Relaxed structures: Fm-3m TiC(100) on Fm-3m Li3Sb(100)

9 cells of TiC(100) on 4 of Li3Sb(100), with [01-1] along [011]; the film is strained by +0.6% and +0.6% in the plane and −0.1% along its normal. The learned potential PET-MAD placed the film on the substrate, for up to three pairs of terminations. DFT then relaxed up to 6 Å on each side of the interface, with the rest of the substrate held and the rest of the film rigid, and the same atoms of each slab alone.

The interface (54 C, 84 Li, 28 Sb and 54 Ti atoms), relaxed in r2SCAN+rVV10:
220
Lattice="9.2287 0 0 0 9.2287 0 0 0 50.4" pbc="T T F"
Li 0.005 2.277 7.634
Li 4.619 2.277 7.634
Li 0.005 6.891 7.634
Li 4.619 6.891 7.634
Sb 2.309 2.324 9.015
Sb 6.924 2.324 9.015
Sb 2.309 6.938 9.015
Sb 6.924 6.938 9.015
Li 0.004 4.6 9.323
Li 4.619 4.6 9.323
Li 0.004 9.214 9.323
Li 4.619 9.214 9.323
Li 2.311 0.008 10.671
Li 6.925 0.008 10.671
Li 0.002 2.304 10.709
Li 4.616 2.304 10.709
Li 2.311 4.622 10.671
Li 6.925 4.622 10.671
Li 0.002 6.919 10.709
Li 4.616 6.919 10.709
Sb 4.612 0 12.314
Sb 9.226 0 12.314
Li 2.309 2.307 12.291
Li 6.923 2.307 12.291
Sb 4.612 4.614 12.314
Sb 9.226 4.614 12.314
Li 2.309 6.921 12.291
Li 6.923 6.921 12.291
Li 2.307 0 13.9
Li 6.921 0 13.9
Li 0 2.307 13.9
Li 4.614 2.307 13.9
Li 2.307 4.614 13.9
Li 6.921 4.614 13.9
Li 0 6.921 13.9
Li 4.614 6.921 13.9
Li 0 0 15.531
Li 4.614 0 15.531
Sb 2.307 2.307 15.531
Sb 6.921 2.307 15.531
Li 0 4.614 15.531
Li 4.614 4.614 15.531
Sb 2.307 6.921 15.531
Sb 6.921 6.921 15.531
Li 2.307 0 17.163
Li 6.921 0 17.163
Li 0 2.307 17.163
Li 4.614 2.307 17.163
Li 2.307 4.614 17.163
Li 6.921 4.614 17.163
Li 0 6.921 17.163
Li 4.614 6.921 17.163
Sb 0 0 18.794
Sb 4.614 0 18.794
Li 2.307 2.307 18.794
Li 6.921 2.307 18.794
Sb 0 4.614 18.794
Sb 4.614 4.614 18.794
Li 2.307 6.921 18.794
Li 6.921 6.921 18.794
Li 2.307 0 20.425
Li 6.921 0 20.425
Li 0 2.307 20.425
Li 4.614 2.307 20.425
Li 2.307 4.614 20.425
Li 6.921 4.614 20.425
Li 0 6.921 20.425
Li 4.614 6.921 20.425
Li 0 0 22.057
Li 4.614 0 22.057
Sb 2.307 2.307 22.057
Sb 6.921 2.307 22.057
Li 0 4.614 22.057
Li 4.614 4.614 22.057
Sb 2.307 6.921 22.057
Sb 6.921 6.921 22.057
Li 2.307 0 23.688
Li 6.921 0 23.688
Li 0 2.307 23.688
Li 4.614 2.307 23.688
Li 2.307 4.614 23.688
Li 6.921 4.614 23.688
Li 0 6.921 23.688
Li 4.614 6.921 23.688
Sb 4.534 0.006 25.241
Sb 0.031 0.003 25.274
Li 2.236 2.119 25.344
Sb 4.682 4.619 25.306
Li 6.893 2.353 25.4
Sb 0.01 4.617 25.355
Li 6.899 6.873 25.401
Li 2.239 7.106 25.358
Li 2.403 4.605 26.708
Li 6.855 0.004 26.847
Li 4.507 2.122 27.003
Li 4.515 7.134 27
Li 9.218 2.107 27.102
Li 7.025 4.615 27.116
Li 9.217 7.139 27.1
Li 2.249 0.01 27.391
Li 4.455 4.643 28.103
Li 0.557 4.632 28.178
Sb 6.799 2.195 28.447
Sb 6.804 7.043 28.453
Sb 2.273 2.45 28.804
Sb 2.28 6.799 28.793
Li 5.148 0.032 29.624
Li 8.226 0.03 29.687
Li 4.822 2.874 29.965
Li 8.73 2.932 29.96
Li 4.814 6.42 29.969
Li 8.762 6.369 29.96
C 5.158 0.042 31.869
C 8.287 0.042 31.892
C 2.105 0.042 32.04
Ti 6.726 1.593 31.999
C 2.104 3.124 32.041
C 5.166 3.129 31.967
C 8.287 3.127 31.968
C 2.104 6.192 32.041
C 5.165 6.187 31.971
C 8.289 6.189 31.97
Ti 6.727 7.72 32.002
Ti 0.604 1.572 32.108
Ti 3.607 1.574 32.085
Ti 0.596 4.657 32.133
Ti 3.623 4.658 32.113
Ti 6.726 4.658 32.058
Ti 0.604 7.743 32.112
Ti 3.608 7.74 32.088
C 6.721 1.576 34.105
C 6.723 4.657 34.122
C 6.721 7.74 34.106
Ti 2.11 0.044 34.196
Ti 5.192 0.044 34.153
Ti 8.248 0.044 34.159
C 0.564 1.579 34.158
C 3.651 1.579 34.15
Ti 2.11 3.116 34.208
Ti 5.186 3.112 34.16
Ti 8.255 3.114 34.167
C 0.568 4.658 34.17
C 3.648 4.658 34.162
Ti 2.11 6.199 34.209
Ti 5.186 6.202 34.161
Ti 8.256 6.201 34.169
C 0.565 7.737 34.16
C 3.651 7.736 34.151
C 2.108 0.044 36.314
C 5.185 0.044 36.291
C 8.255 0.044 36.294
Ti 0.563 1.579 36.322
Ti 3.652 1.579 36.321
Ti 6.72 1.582 36.31
C 2.107 3.118 36.312
C 5.188 3.119 36.3
C 8.254 3.118 36.301
Ti 0.562 4.658 36.323
Ti 3.653 4.658 36.322
Ti 6.72 4.658 36.312
C 2.107 6.198 36.312
C 5.188 6.197 36.3
C 8.254 6.198 36.301
Ti 0.563 7.737 36.323
Ti 3.652 7.737 36.321
Ti 6.72 7.734 36.31
Ti 2.107 0.045 38.466
Ti 5.183 0.045 38.466
Ti 8.259 0.045 38.466
C 0.569 1.58 38.473
C 3.645 1.58 38.473
C 6.722 1.58 38.473
Ti 2.107 3.122 38.466
Ti 5.183 3.122 38.466
Ti 8.259 3.122 38.466
C 0.569 4.657 38.473
C 3.645 4.657 38.473
C 6.722 4.657 38.473
Ti 2.107 6.198 38.466
Ti 5.183 6.198 38.466
Ti 8.259 6.198 38.466
C 0.569 7.733 38.473
C 3.645 7.733 38.473
C 6.722 7.733 38.473
C 2.106 0.042 40.621
C 5.182 0.042 40.621
C 8.258 0.042 40.621
Ti 0.569 1.583 40.606
Ti 3.645 1.583 40.606
Ti 6.721 1.583 40.606
C 2.106 3.119 40.621
C 5.182 3.119 40.621
C 8.258 3.119 40.621
Ti 0.569 4.659 40.606
Ti 3.645 4.659 40.606
Ti 6.721 4.659 40.606
C 2.106 6.195 40.621
C 5.182 6.195 40.621
C 8.258 6.195 40.621
Ti 0.569 7.736 40.606
Ti 3.645 7.736 40.606
Ti 6.721 7.736 40.606
Ti 2.106 0.044 42.689
Ti 5.182 0.044 42.689
Ti 8.259 0.044 42.689
Ti 2.106 3.12 42.689
Ti 5.182 3.12 42.689
Ti 8.259 3.12 42.689
Ti 2.106 6.196 42.689
Ti 5.182 6.196 42.689
Ti 8.259 6.196 42.689
C 0.569 1.581 42.787
C 3.645 1.581 42.787
C 6.721 1.581 42.787
C 0.569 4.657 42.787
C 3.645 4.657 42.787
C 6.721 4.657 42.787
C 0.569 7.734 42.787
C 3.645 7.734 42.787
C 6.721 7.734 42.787

The strained slab of Fm-3m TiC(100) alone (54 C and 54 Ti atoms), relaxed in r2SCAN+rVV10:
108
Lattice="9.2287 0 0 0 9.2287 0 0 0 24" pbc="T T F"
C 2.089 0.046 6.598
C 5.166 0.046 6.598
C 8.242 0.046 6.598
C 2.089 3.123 6.598
C 5.166 3.123 6.598
C 8.242 3.123 6.598
C 2.089 6.199 6.598
C 5.166 6.199 6.598
C 8.242 6.199 6.598
Ti 0.551 1.585 6.687
Ti 3.628 1.585 6.687
Ti 6.704 1.585 6.687
Ti 0.551 4.662 6.687
Ti 3.628 4.662 6.687
Ti 6.704 4.662 6.687
Ti 0.551 7.738 6.687
Ti 3.628 7.738 6.687
Ti 6.704 7.738 6.687
Ti 2.089 0.047 8.778
Ti 5.166 0.047 8.778
Ti 8.242 0.047 8.778
C 0.551 1.585 8.76
C 3.628 1.585 8.76
C 6.704 1.585 8.76
Ti 2.089 3.123 8.778
Ti 5.166 3.123 8.778
Ti 8.242 3.123 8.778
C 0.551 4.661 8.76
C 3.628 4.661 8.76
C 6.704 4.661 8.76
Ti 2.089 6.199 8.778
Ti 5.166 6.199 8.778
Ti 8.242 6.199 8.778
C 0.551 7.737 8.76
C 3.628 7.737 8.76
C 6.704 7.737 8.76
C 2.09 0.047 10.915
C 5.166 0.047 10.915
C 8.242 0.047 10.915
Ti 0.552 1.585 10.925
Ti 3.628 1.585 10.925
Ti 6.704 1.585 10.925
C 2.09 3.123 10.915
C 5.166 3.123 10.915
C 8.242 3.123 10.915
Ti 0.552 4.661 10.925
Ti 3.628 4.661 10.925
Ti 6.704 4.661 10.925
C 2.09 6.199 10.915
C 5.166 6.199 10.915
C 8.242 6.199 10.915
Ti 0.552 7.738 10.925
Ti 3.628 7.738 10.925
Ti 6.704 7.738 10.925
Ti 2.09 0.048 13.076
Ti 5.166 0.048 13.076
Ti 8.242 0.048 13.076
C 0.552 1.583 13.083
C 3.628 1.583 13.083
C 6.705 1.583 13.083
Ti 2.09 3.125 13.076
Ti 5.166 3.125 13.076
Ti 8.242 3.125 13.076
C 0.552 4.66 13.083
C 3.628 4.66 13.083
C 6.705 4.66 13.083
Ti 2.09 6.201 13.076
Ti 5.166 6.201 13.076
Ti 8.242 6.201 13.076
C 0.552 7.736 13.083
C 3.628 7.736 13.083
C 6.705 7.736 13.083
C 2.089 0.045 15.231
C 5.165 0.045 15.231
C 8.241 0.045 15.231
Ti 0.551 1.586 15.216
Ti 3.628 1.586 15.216
Ti 6.704 1.586 15.216
C 2.089 3.122 15.231
C 5.165 3.122 15.231
C 8.241 3.122 15.231
Ti 0.551 4.662 15.216
Ti 3.628 4.662 15.216
Ti 6.704 4.662 15.216
C 2.089 6.198 15.231
C 5.165 6.198 15.231
C 8.241 6.198 15.231
Ti 0.551 7.738 15.216
Ti 3.628 7.738 15.216
Ti 6.704 7.738 15.216
Ti 2.089 0.047 17.299
Ti 5.165 0.047 17.299
Ti 8.242 0.047 17.299
Ti 2.089 3.123 17.299
Ti 5.165 3.123 17.299
Ti 8.242 3.123 17.299
Ti 2.089 6.199 17.299
Ti 5.165 6.199 17.299
Ti 8.242 6.199 17.299
C 0.552 1.584 17.397
C 3.628 1.584 17.397
C 6.704 1.584 17.397
C 0.552 4.66 17.397
C 3.628 4.66 17.397
C 6.704 4.66 17.397
C 0.552 7.736 17.397
C 3.628 7.736 17.397
C 6.704 7.736 17.397
